Relaxed structures from a DFT study of N on O's site in amorphous InGaZnO4 of low density (5.24 g/cm³)

They can include metastable forms and reference structures, such as a clean host or a free molecule. Learned potentials proposed many of the starting structures, and made any amorphous part.

A periodic cell (Ga24In24NO95Zn24, charge -1), relaxed in HSE06:
168
Lattice="13.4899 0 0 0 13.4899 0 0 0 13.4899" pbc="T T T"
Ga 0.137 4.13 0.036
In 4.915 2.823 0.091
O 11.612 8.268 0.066
O 10.114 11.222 0.356
O 5.606 0.758 0.508
O 9.391 2.699 0.624
Zn 8.23 12.17 0.553
O 7.229 10.531 0.693
O 3.009 2.166 0.809
In 7.578 1.7 0.854
Ga 7.593 7.407 0.868
O 7.896 5.605 0.983
O 0.547 9.151 1.344
In 3.842 0.201 1.536
O 2.622 6.571 1.501
O 8.795 0.178 1.565
O 10.765 4.83 1.594
Zn 0.771 6.085 1.637
O 6.238 3.109 1.748
Ga 12.407 8.426 1.733
Zn 10.759 0.417 1.83
O 0.673 4.053 1.779
O 3.256 10.43 1.802
Zn 2.386 8.651 1.873
Ga 10.053 3.25 2.248
Ga 10.401 10.957 2.209
Ga 7.35 10.043 2.409
O 7.656 8.16 2.546
O 12.821 6.874 2.643
O 11.335 2.061 2.718
In 1.853 2.67 2.72
O 11.151 9.344 2.685
In 7.066 4.707 2.751
O 5.562 6.252 2.754
O 11.356 12.333 2.886
O 2.483 0.708 3.002
Ga 11.421 5.744 3.018
O 5.736 9.855 3.231
O 8.881 10.578 3.175
O 8.641 3.379 3.339
In 3.571 5.819 3.251
Ga 4.151 10.851 3.342
O 4.556 12.665 3.305
Ga 5.571 7.987 3.432
O 3.614 7.991 3.463
O 3.338 3.792 3.587
Zn 9.55 8.575 3.636
O 0.508 2.166 4.249
Ga 12.23 2.668 4.226
O 10.391 6.82 4.168
O 11.959 4.507 4.298
Ga 3.568 0.329 4.443
Zn 11.954 11.815 4.582
O 7.464 5.365 4.698
O 3.307 10.425 4.887
Zn 8.646 3.717 5.192
O 4.357 1.723 5.296
O 5.693 7.954 5.295
Zn 3.363 8.549 5.325
O 3.82 5.602 5.357
Ga 3.891 3.549 5.456
O 8.703 8.724 5.539
O 11.775 1.475 5.559
Zn 8.857 6.515 5.567
O 0.085 12.217 5.56
In 0.35 0.754 5.789
In 11.71 6.005 5.949
O 11.396 10.581 5.949
In 5.805 5.854 5.967
Zn 2.102 11.474 5.957
O 2.733 13.286 5.993
O 9.927 4.947 6.201
O 5.603 3.842 6.301
Ga 7.046 8.554 6.42
O 2.455 3.671 6.641
Ga 10.202 9.35 6.566
O 8.718 2.584 6.718
Zn 2.029 5.655 6.74
O 2.489 7.658 6.705
Zn 10.366 1.435 6.849
O 0.018 5.814 6.807
O 7.394 6.786 7.04
O 10.914 7.723 7.008
Zn 4.286 0.778 7.07
Zn 13.05 10.925 7.101
O 1.406 10.381 7.344
O 6.178 0.675 7.561
O 0.599 1.468 7.637
In 6.781 2.761 7.646
O 6.428 9.55 7.769
Ga 9.871 4.151 7.873
Ga 1.724 8.71 7.974
O 10.299 0.052 8.149
Ga 2.009 2.601 8.059
O 9.55 10.091 8.126
O 11.011 2.761 8.436
Zn 10.532 11.741 8.377
O 3.46 1.623 8.612
Zn 13.158 6.334 8.614
O 8.236 4.381 8.676
O 10.967 5.547 8.668
O 2.17 5.694 8.781
O 5.198 6.744 8.753
O 0.15 8.234 8.771
O 12.291 11.114 8.85
Zn 10.386 7.42 8.882
Zn 12.909 2.212 8.996
Zn 5.078 8.826 9.013
Ga 6.842 0.073 9.143
In 7.154 6.122 9.111
In 7.904 9.723 9.35
Ga 3.544 6.629 9.449
O 3.096 8.541 9.395
O 1.074 3.162 9.538
N 5.896 3.278 9.508
O 7.62 11.938 9.496
O 8.596 7.599 9.602
O 8.147 1.227 9.844
In 10.227 1.211 9.905
Ga 4.655 2.001 9.992
In 12.67 9.595 10.098
O 5.379 0.257 10.313
Zn 11.161 4.605 10.316
O 13.005 5.591 10.457
O 6.301 8.96 10.466
O 12.194 1.295 10.573
In 7.707 3.201 10.582
In 1.463 4.867 10.599
O 11.088 8.298 10.678
O 9.858 3.221 11.046
O 7.565 5.504 11.143
Ga 8.466 12.179 11.1
O 2.989 6.381 11.246
Zn 2.196 8.339 11.245
O 10.165 12.832 11.159
Zn 8.98 6.875 11.417
O 8.637 10.327 11.401
O 0.325 8.536 11.54
O 3.909 2.142 11.721
O 10.555 5.792 11.911
In 12.36 6.993 11.989
O 12.069 10.706 12.046
In 5.421 13.021 12.231
Ga 12.578 1.414 12.325
O 1.589 10.96 12.303
O 5.197 10.955 12.267
O 1.549 3.815 12.386
In 6.688 9.472 12.396
Zn 1.539 12.758 12.44
O 7.517 12.978 12.421
O 0.918 0.99 12.453
Ga 2.302 2.18 12.55
In 10.251 9.414 12.467
O 6.91 2.977 12.604
Ga 11.18 12.226 12.568
In 6.682 5.078 12.892
O 8.581 8.111 12.944
O 12.238 3.11 12.953
In 10.325 4.071 12.986
O 3.094 8.598 12.969
Zn 0.191 9.832 13.044
In 3.902 6.745 13.242
In 3.443 10.628 13.242
O 3.398 12.832 13.212
O 4.709 4.885 13.281
O 13.458 5.919 13.353
O 5.967 7.598 13.411
O 11.814 0.174 13.471
